Relaxed structures from a DFT study of Cu on Ga's site at the Ga core of the 90° Shockley partial in GaAs (F-43m)

They can include metastable forms and reference structures, such as a clean host or a free molecule. Learned potentials proposed many of the starting structures, and made any amorphous part.

The defect in the dipole's cell (As288CuGa287, charge -2), relaxed in r2SCAN:
576
Lattice="19.6274 -19.6999 0.0151 21.968 19.6999 -0.0305 0 0 16.0337" pbc="T T T"
As 15.682 -13.531 0.009
Ga 18.005 -12.709 0.01
As 17.971 -10.25 0.007
As 10.984 -10.237 0.021
Ga 20.29 -9.435 0.004
As 20.325 -6.976 0.004
As 27.201 -6.991 -0.002
Ga 22.64 -6.154 0.001
Ga 29.504 -6.204 0.017
Ga 8.585 -6.029 0.022
As 22.765 -3.693 -0.001
As 29.561 -3.745 0.01
As 8.614 -3.596 0.025
Ga 3.814 -2.874 0.015
Ga 18.168 -2.88 -0.001
As 18.524 -0.433 -0.002
Ga 1.113 0.409 0.021
Ga 7.952 0.41 0.041
As 35.445 2.829 0.003
As 21.134 2.864 -0.006
Ga 16.623 3.733 -0.004
Ga 23.461 3.704 -0.008
Ga 37.76 3.713 -0.013
As 30.603 6.114 0.03
As 16.704 6.173 0.003
As 23.576 6.157 -0.004
Ga 18.995 6.982 -0.004
Ga 25.904 6.977 0.001
Ga 32.94 6.979 -0.001
As 12.132 9.405 -0.015
As 19.019 9.431 0.001
As 25.943 9.433 -0.002
Ga 14.426 10.199 0.024
Ga 21.315 10.261 -0.007
Ga 28.267 10.274 0.01
As 21.277 12.716 -0.01
As 28.251 12.727 -0.005
Ga 16.685 13.461 -0.01
Ga 23.582 13.542 -0.013
As 23.469 15.997 -0.022
Ga 18.847 16.797 -0.021
As 3.448 -0.419 0.073
Ga 30.585 3.63 0.084
As 14.402 12.64 0.066
Ga 31.87 -3.016 0.213
Ga 13.851 0.574 0.253
As 32.426 -0.626 0.72
Ga 11.574 0.551 1.237
As 34.72 -0.615 1.742
As 12.224 -3.552 1.779
As 28.789 -0.473 1.947
Ga 24.319 0.426 1.931
As 10.963 2.905 1.889
Ga 8.704 7.004 1.941
As 16.983 -16.818 2.01
Ga 19.291 -15.989 2.014
As 19.173 -13.536 2.01
As 26.044 -13.506 1.988
Ga 14.475 -12.735 2.015
Ga 21.48 -12.719 2.007
As 14.467 -10.258 2.007
As 21.441 -10.263 2.005
As 28.305 -10.261 1.987
Ga 30.614 -9.515 1.999
Ga 9.823 -9.352 2.027
Ga 16.802 -9.428 2.013
Ga 23.742 -9.435 2.005
As 30.605 -7.084 2.006
As 16.841 -6.963 2.016
As 23.77 -6.982 2.003
As 9.844 -6.871 2.002
Ga 19.174 -6.153 2.01
Ga 26.073 -6.176 1.999
Ga 12.204 -5.993 1.957
As 5.022 -3.666 2.03
As 19.306 -3.693 2.013
As 26.167 -3.717 1.996
Ga 35.104 -3.034 2.007
Ga 14.625 -2.858 1.996
Ga 21.637 -2.861 1.999
Ga 28.469 -2.931 2.011
Ga 7.369 -2.818 2.002
As 15.191 -0.433 2.048
As 21.967 -0.412 1.981
Ga 17.469 0.391 2.025
Ga 39.274 0.429 1.971
As 4.239 2.864 1.996
As 17.707 2.854 2
As 24.633 2.873 1.985
Ga 34.157 3.584 2.008
Ga 20.005 3.688 2
Ga 27.004 3.675 1.996
Ga 6.493 3.751 1.956
Ga 13.2 3.795 1.961
As 20.122 6.146 2.001
As 27.088 6.143 1.998
As 34.102 6.082 1.993
As 13.266 6.221 1.996
Ga 15.566 6.972 2.006
Ga 22.428 6.983 2.001
Ga 29.437 6.959 2.04
As 15.577 9.411 2.023
As 22.468 9.441 2
As 29.468 9.442 2.011
Ga 17.865 10.234 2.006
Ga 24.783 10.273 1.999
As 17.828 12.683 2.006
As 24.759 12.731 1.996
Ga 20.114 13.52 1.995
Ga 27.081 13.576 1.993
As 20.001 15.974 1.984
Ga 22.284 16.812 1.981
As 21.956 19.269 1.984
Ga 32.889 -6.306 2.113
Ga 4.666 0.41 2.059
As 31.707 2.777 2.137
As 32.853 -3.873 2.237
As 7.035 -0.35 2.177
Ga 31.033 0.402 2.45
As 11.747 -0.375 3.602
Ga 11.247 -2.79 3.866
As 38.073 -0.432 3.913
Ga 27.643 0.408 3.902
Ga 35.693 0.417 3.88
Ga 9.861 3.789 3.908
As 9.842 6.225 3.939
As 20.441 -16.829 4.016
Ga 22.737 -16.003 4.017
As 22.621 -13.55 4.012
As 15.679 -13.544 4.013
Ga 18.003 -12.719 4.013
Ga 24.911 -12.725 4.006
As 10.984 -10.252 4.022
As 17.974 -10.262 4.011
As 24.865 -10.277 4.006
Ga 27.16 -9.482 3.996
Ga 13.313 -9.382 4.01
Ga 20.293 -9.443 4.009
As 20.331 -6.986 4.007
As 27.159 -7.047 4.003
As 13.334 -6.906 3.985
Ga 29.467 -6.336 4.009
Ga 22.641 -6.155 4.005
Ga 15.685 -6.11 4.026
Ga 8.69 -5.984 4.011
As 29.461 -3.92 3.999
As 36.233 -3.77 4.031
As 22.762 -3.699 4
As 15.794 -3.648 4.03
As 8.713 -3.485 4.01
Ga 3.785 -2.885 4.014
Ga 18.161 -2.859 4.02
Ga 25.073 -2.876 3.996
As 3.444 -0.427 4.011
As 25.345 -0.422 3.971
Ga 1.132 0.414 3.993
Ga 14.035 0.378 4.025
Ga 20.859 0.415 4.019
As 28.147 2.831 4.023
As 14.28 2.857 3.951
As 21.149 2.867 4
As 35.416 2.859 3.995
As 7.574 2.99 3.983
Ga 16.57 3.671 3.996
Ga 23.478 3.702 3.993
Ga 37.757 3.7 3.977
As 16.676 6.129 4.009
As 23.593 6.164 3.999
Ga 12.133 7.003 3.997
Ga 18.973 6.954 4.003
Ga 25.923 6.993 4
Ga 32.942 6.959 4.007
As 12.126 9.435 4.007
As 19.007 9.408 4.006
As 25.971 9.46 3.999
Ga 14.434 10.186 4.035
Ga 21.304 10.247 4.004
Ga 28.304 10.314 4.006
As 21.268 12.703 4
As 28.313 12.793 3.994
Ga 16.685 13.478 4.018
Ga 23.572 13.53 3.995
As 23.45 15.984 3.99
Ga 18.849 16.815 3.98
As 18.515 -0.412 4.069
Ga 30.568 3.62 4.131
As 30.597 6.104 4.072
As 14.419 12.618 4.077
Ga 31.669 -3.043 4.24
Ga 8.062 0.589 4.264
As 31.155 -0.638 4.766
Ga 10.307 0.575 5.303
As 28.852 -0.62 5.761
As 34.775 -0.48 5.927
Ga 39.252 0.416 5.927
As 10.933 2.907 5.895
As 16.961 -16.828 6.015
Ga 19.277 -16.002 6.018
As 19.164 -13.546 6.02
As 26.044 -13.512 6.022
Ga 14.514 -12.702 6.02
Ga 21.473 -12.729 6.018
As 21.434 -10.272 6.015
As 28.307 -10.265 6
As 14.491 -10.24 6.008
Ga 30.608 -9.492 6.027
Ga 9.825 -9.379 6.028
Ga 16.822 -9.426 6.016
Ga 23.734 -9.446 6.008
As 30.602 -7.059 6.037
As 16.864 -6.97 6.011
As 23.758 -6.995 6.01
As 9.834 -6.893 6.024
Ga 19.193 -6.155 6.013
Ga 26.06 -6.204 6.008
Ga 12.189 -6.049 6.005
As 26.13 -3.757 6.008
As 5.005 -3.699 6.013
As 19.328 -3.7 6.009
As 12.234 -3.565 6.004
Ga 28.426 -3.025 5.983
Ga 21.656 -2.867 6.009
Ga 35.076 -2.944 6.017
Ga 7.327 -2.824 5.993
As 21.985 -0.418 6.014
Ga 4.476 0.401 6.05
Ga 24.3 0.438 5.996
As 4.236 2.868 6.01
As 17.689 2.856 6.008
As 24.617 2.883 6.006
Ga 6.504 3.743 6.013
Ga 13.223 3.695 5.963
Ga 20.003 3.68 6.002
Ga 26.973 3.703 6
Ga 34.235 3.696 6.038
As 20.118 6.142 6.007
As 13.252 6.15 5.987
As 27.077 6.163 6.012
As 34.156 6.157 6.01
Ga 15.547 6.947 6.014
Ga 8.708 6.993 5.96
Ga 22.429 6.974 6.003
Ga 29.422 6.983 6.047
As 15.57 9.392 6.036
As 22.467 9.432 6.005
As 29.46 9.457 6.021
Ga 17.863 10.214 6.01
Ga 24.784 10.259 6.003
As 17.835 12.662 6.009
As 24.753 12.717 5.998
Ga 20.114 13.525 6.002
Ga 27.075 13.549 5.993
As 20.001 15.984 5.99
Ga 22.287 16.821 5.991
As 21.974 19.281 5.963
Ga 32.896 -6.295 6.091
Ga 14.644 -2.795 6.052
As 6.754 -0.412 6.087
Ga 17.31 0.407 6.066
As 32.864 -3.86 6.171
As 14.92 -0.339 6.185
As 31.907 2.827 6.151
Ga 32.549 0.445 6.457
As 10.202 -0.393 7.628
Ga 10.828 -2.782 7.914
As 25.506 -0.42 7.936
Ga 27.896 0.421 7.896
Ga 35.928 0.392 7.884
Ga 9.873 3.754 7.919
As 20.434 -16.831 8.026
Ga 22.729 -16.006 8.025
As 15.685 -13.538 8.026
As 22.625 -13.546 8.022
Ga 18.007 -12.714 8.027
Ga 24.908 -12.686 8.013
As 17.976 -10.256 8.024
As 10.984 -10.245 8.039
As 24.879 -10.24 8.014
Ga 13.322 -9.412 8.015
Ga 20.294 -9.438 8.021
Ga 27.182 -9.441 8.003
As 20.332 -6.98 8.021
As 27.201 -6.992 8.014
As 13.361 -6.944 7.992
Ga 22.645 -6.154 8.017
Ga 29.504 -6.204 8.034
Ga 8.61 -6.11 8.036
Ga 15.71 -6.142 8.016
As 36.223 -3.797 8.004
As 8.508 -3.656 8.036
As 15.84 -3.687 8.011
As 22.773 -3.693 8.015
As 29.561 -3.745 8.027
Ga 3.821 -2.872 8.032
Ga 18.193 -2.875 8.015
Ga 25.087 -2.863 8.008
As 18.529 -0.428 8.013
As 38.222 -0.438 7.965
Ga 1.11 0.408 8.037
Ga 20.846 0.417 7.998
As 35.445 2.827 8.02
As 7.627 2.868 7.996
As 21.137 2.867 8.011
As 28.184 2.86 7.982
As 14.351 2.988 8.004
Ga 16.631 3.738 8.013
Ga 23.466 3.707 8.009
Ga 37.761 3.708 8.004
As 30.603 6.112 8.047
As 9.838 6.194 7.958
As 16.706 6.177 8.02
As 23.58 6.162 8.013
Ga 12.135 6.967 7.989
Ga 18.997 6.984 8.013
Ga 25.91 6.981 8.018
Ga 32.942 6.969 8.016
As 12.13 9.402 8.001
As 19.02 9.433 8.018
As 25.949 9.44 8.015
Ga 14.425 10.197 8.04
Ga 21.317 10.262 8.01
Ga 28.278 10.27 8.027
As 21.28 12.718 8.007
As 28.253 12.731 8.012
Ga 16.684 13.46 8.006
Ga 23.586 13.542 8.004
As 23.476 15.998 7.995
Ga 18.845 16.796 7.996
As 3.448 -0.42 8.091
Ga 7.909 0.379 8.071
Ga 30.586 3.628 8.101
As 14.4 12.638 8.083
Ga 31.869 -3.016 8.23
Ga 13.878 0.6 8.282
As 32.426 -0.627 8.738
Ga 11.637 0.586 9.336
As 34.719 -0.615 9.76
As 12.247 -3.563 9.873
Ga 24.323 0.427 9.947
As 10.965 2.92 9.909
As 16.983 -16.82 10.028
Ga 19.291 -15.99 10.031
As 19.174 -13.538 10.028
As 26.045 -13.512 10.001
Ga 14.477 -12.743 10.031
Ga 21.481 -12.72 10.024
As 14.472 -10.266 10.025
As 21.443 -10.264 10.023
As 28.304 -10.262 10.002
Ga 30.613 -9.516 10.016
Ga 9.825 -9.373 10.05
Ga 16.807 -9.435 10.028
Ga 23.743 -9.435 10.021
As 30.604 -7.085 10.023
As 16.849 -6.97 10.033
As 23.772 -6.982 10.021
As 9.835 -6.887 10.041
Ga 19.182 -6.156 10.025
Ga 26.074 -6.175 10.016
Ga 12.193 -6.043 9.966
As 5.032 -3.668 10.047
As 19.318 -3.696 10.028
As 26.169 -3.717 10.014
Ga 35.102 -3.035 10.024
Ga 21.647 -2.861 10.014
Ga 28.47 -2.931 10.028
Ga 14.688 -2.822 9.997
As 28.789 -0.473 9.964
As 21.971 -0.411 9.998
Ga 17.49 0.399 10.047
Ga 39.273 0.428 9.987
As 4.24 2.863 10.014
As 17.71 2.86 10.018
As 24.634 2.874 10.002
Ga 34.157 3.582 10.025
Ga 6.497 3.744 9.978
Ga 20.01 3.692 10.018
Ga 27.006 3.675 10.013
Ga 13.208 3.804 9.987
As 20.124 6.149 10.018
As 27.088 6.144 10.017
As 34.102 6.08 10.013
As 13.265 6.227 10.015
Ga 8.703 7.003 9.958
Ga 15.568 6.973 10.025
Ga 22.431 6.986 10.018
As 15.577 9.412 10.04
As 22.471 9.444 10.017
As 29.467 9.44 10.033
Ga 17.866 10.234 10.023
Ga 24.787 10.274 10.018
As 17.828 12.684 10.022
As 24.764 12.734 10.013
Ga 20.114 13.52 10.012
Ga 27.089 13.573 10.024
As 20.001 15.974 9.999
Ga 22.285 16.811 9.997
As 21.955 19.269 10
Ga 32.888 -6.307 10.13
Ga 7.368 -2.802 10.104
As 15.203 -0.406 10.077
Ga 4.657 0.41 10.082
Ga 29.438 6.956 10.058
As 7.036 -0.344 10.221
As 31.707 2.775 10.154
As 32.852 -3.874 10.254
Ga 31.032 0.401 10.467
As 11.735 -0.366 11.667
As 38.074 -0.431 11.93
Ga 27.643 0.408 11.92
Ga 35.694 0.417 11.897
Ga 9.856 3.79 11.94
As 20.441 -16.829 12.033
Ga 22.737 -16.002 12.037
As 15.679 -13.544 12.032
As 22.621 -13.549 12.029
Ga 18.003 -12.719 12.03
Ga 24.912 -12.725 12.02
As 17.974 -10.262 12.029
As 24.865 -10.277 12.022
As 10.984 -10.25 12.049
Ga 27.161 -9.482 12.012
Ga 13.312 -9.376 12.017
Ga 20.293 -9.443 12.026
As 20.331 -6.986 12.026
As 27.159 -7.047 12.021
As 13.331 -6.899 12.004
Ga 29.467 -6.337 12.027
Ga 22.641 -6.155 12.022
Ga 15.683 -6.109 12.03
As 29.461 -3.92 12.016
As 36.233 -3.77 12.047
As 22.762 -3.699 12.019
As 15.795 -3.647 12.042
Ga 3.79 -2.884 12.043
Ga 18.162 -2.859 12.026
Ga 25.073 -2.876 12.014
Ga 11.255 -2.782 11.983
As 3.442 -0.427 12.033
As 25.345 -0.421 11.989
Ga 1.131 0.415 12.009
Ga 20.864 0.415 12.037
As 28.147 2.832 12.04
As 14.28 2.857 11.974
As 21.15 2.868 12.018
As 35.416 2.86 12.013
As 7.572 2.988 12.005
Ga 16.57 3.671 12.018
Ga 23.479 3.702 12.011
Ga 37.757 3.7 11.994
As 16.677 6.13 12.027
As 9.841 6.227 11.955
As 23.594 6.164 12.016
Ga 12.132 7.006 12.018
Ga 18.973 6.954 12.021
Ga 25.924 6.993 12.019
Ga 32.942 6.961 12.026
As 12.126 9.437 12.024
As 19.007 9.408 12.022
As 25.971 9.461 12.018
Ga 21.304 10.248 12.021
Ga 28.305 10.315 12.031
As 21.269 12.703 12.015
As 28.314 12.794 12.023
Ga 16.685 13.478 12.034
Ga 23.573 13.531 12.014
As 23.454 15.985 12.002
Ga 18.849 16.816 11.996
Ga 8.691 -5.98 12.064
As 8.717 -3.483 12.073
As 18.522 -0.413 12.089
Ga 14.034 0.376 12.068
Ga 30.568 3.62 12.148
As 30.597 6.105 12.09
Ga 14.435 10.187 12.053
As 14.42 12.618 12.093
Ga 31.669 -3.043 12.258
Ga 8.088 0.592 12.315
As 31.154 -0.638 12.784
Ga 10.307 0.571 13.419
As 28.851 -0.621 13.778
As 34.776 -0.479 13.944
Ga 39.253 0.417 13.945
As 10.936 2.921 13.917
As 16.961 -16.827 14.032
Ga 19.276 -16 14.036
As 19.163 -13.544 14.038
As 26.042 -13.503 14.037
Ga 14.512 -12.693 14.035
Ga 21.473 -12.727 14.035
As 21.433 -10.271 14.033
As 28.308 -10.263 14.017
As 14.486 -10.231 14.023
Ga 30.608 -9.49 14.045
Ga 16.817 -9.418 14.03
Ga 23.733 -9.446 14.025
As 16.855 -6.963 14.026
As 23.756 -6.995 14.028
Ga 19.184 -6.153 14.028
Ga 26.059 -6.205 14.026
Ga 12.195 -5.975 14.017
As 26.128 -3.757 14.026
As 5.004 -3.695 14.034
As 19.316 -3.698 14.025
Ga 28.425 -3.025 14.001
Ga 21.647 -2.868 14.025
Ga 35.077 -2.944 14.034
As 21.984 -0.419 14.033
Ga 24.299 0.438 14.013
As 4.235 2.871 14.028
As 17.687 2.851 14.026
As 24.617 2.883 14.024
Ga 13.223 3.701 13.988
Ga 20 3.678 14.019
Ga 26.972 3.704 14.017
Ga 6.5 3.755 14.031
As 20.117 6.14 14.024
As 13.255 6.155 14.006
As 27.077 6.164 14.03
As 34.156 6.16 14.028
Ga 8.709 6.995 13.978
Ga 15.549 6.95 14.032
Ga 22.427 6.972 14.02
As 22.465 9.431 14.022
As 29.463 9.462 14.042
Ga 17.864 10.216 14.027
Ga 24.781 10.258 14.022
As 17.836 12.663 14.026
As 24.75 12.715 14.016
Ga 20.115 13.526 14.018
Ga 27.069 13.554 14.023
As 20.002 15.985 14.005
Ga 22.288 16.822 14.006
As 21.975 19.282 13.98
Ga 9.824 -9.351 14.051
As 30.603 -7.057 14.054
As 9.844 -6.87 14.065
Ga 32.897 -6.294 14.108
As 12.204 -3.522 14.111
Ga 7.336 -2.832 14.098
Ga 14.59 -2.827 14.053
As 6.749 -0.409 14.116
Ga 4.484 0.404 14.067
Ga 17.303 0.4 14.084
Ga 34.235 3.699 14.055
Ga 29.422 6.989 14.066
As 15.572 9.395 14.053
As 32.866 -3.859 14.188
As 14.927 -0.364 14.205
As 31.908 2.828 14.168
Ga 32.549 0.446 14.474
As 10.15 -0.505 15.64
Ga 27.894 0.421 15.914
Ga 35.929 0.393 15.901
Ga 9.872 3.76 15.941
As 20.433 -16.83 16.042
Ga 22.728 -16.004 16.042
As 22.625 -13.544 16.039
Ga 24.908 -12.683 16.031
As 24.878 -10.237 16.031
Ga 13.318 -9.389 16.03
Ga 27.182 -9.441 16.02
As 13.35 -6.928 16.006
Ga 15.693 -6.129 16.032
As 36.225 -3.796 16.021
As 15.818 -3.678 16.029
Ga 25.081 -2.863 16.025
Cu 10.862 -2.806 15.959
As 25.504 -0.42 15.954
As 38.224 -0.438 15.982
Ga 20.838 0.413 16.015
As 7.621 2.888 16.011
As 28.184 2.86 15.999
As 14.348 2.969 16.02
As 9.839 6.2 15.976
Ga 12.136 6.97 16.007
